Relaxed point defects in Zr8C3N2 (C2/m)

Each is one defect in a periodic cell, named by the atoms that it adds and removes. Nearby atoms may have rearranged, and its site needn't be the most stable one. Unless it was free, the lattice is the bulk crystal's, which may come from another functional.

One interstitial Se atom (C15N10SeZr40), relaxed in r2SCAN with the lattice free:
66
Lattice="-7.6836 -3.3222 5.4552 9.4874 -0.0008 5.433 -5.7245 9.9687 0.0074" pbc="T T T"
C -5.716 9.954 0.012
Zr -1.872 -0.006 1.422
Zr 0.912 1.601 1.422
Zr -1.866 6.616 1.385
Zr -4.818 8.356 1.433
Zr -1.931 3.313 1.502
Zr -4.808 4.944 1.452
N 1.909 -0.005 2.67
C -0.961 1.653 2.721
N 1.885 3.366 2.666
C -6.69 4.988 2.738
C -0.959 4.975 2.716
N -3.839 6.602 2.675
C -6.688 8.309 2.733
C -0.963 8.291 2.684
N -3.833 -0.001 2.777
N -3.81 3.36 2.779
Zr 5.78 -0.005 3.848
Zr 2.857 1.823 3.909
Zr 0.015 3.318 3.938
Zr -2.864 8.139 3.921
Zr -2.836 -1.607 4.025
Zr -5.703 -0.003 3.994
Zr -0.052 0 4.025
Zr -2.831 1.607 4.021
Zr -8.575 4.924 4.022
Zr -2.841 5.018 4.003
Zr 2.868 4.956 3.99
Zr -5.718 6.649 3.952
Zr -0.047 6.624 4.021
Zr -5.782 3.347 4.069
C -1.932 0.008 5.443
Se 3.782 -0.003 5.44
C 3.77 3.366 5.437
C -7.666 3.32 5.455
C -1.931 6.596 5.451
Zr -3.823 0.027 6.832
Zr -1.021 -1.59 6.872
Zr -1.026 1.607 6.887
Zr -6.757 1.716 6.888
Zr -3.899 3.323 6.948
Zr 1.886 3.338 6.867
Zr -6.749 4.911 6.876
Zr -1.029 5.006 6.897
Zr -9.629 6.643 6.915
Zr -3.823 6.618 6.869
Zr 1.823 6.643 6.949
Zr 1.784 -0.002 7.032
Zr 4.703 1.823 6.966
Zr -1.018 8.139 6.979
C -2.922 -1.65 8.132
N -5.746 6.638 8.124
C 2.802 -1.68 8.203
N -0.099 0.002 8.219
C -2.919 1.673 8.165
C 2.802 1.671 8.203
N -5.785 3.324 8.175
N -0.06 3.316 8.167
C -2.926 4.967 8.178
N -0.046 6.596 8.221
Zr -1.946 3.316 9.395
Zr 0.901 -1.74 9.463
Zr -2.021 0.021 9.474
Zr 0.904 1.728 9.467
Zr -4.819 5.032 9.456
Zr -2.022 6.612 9.51
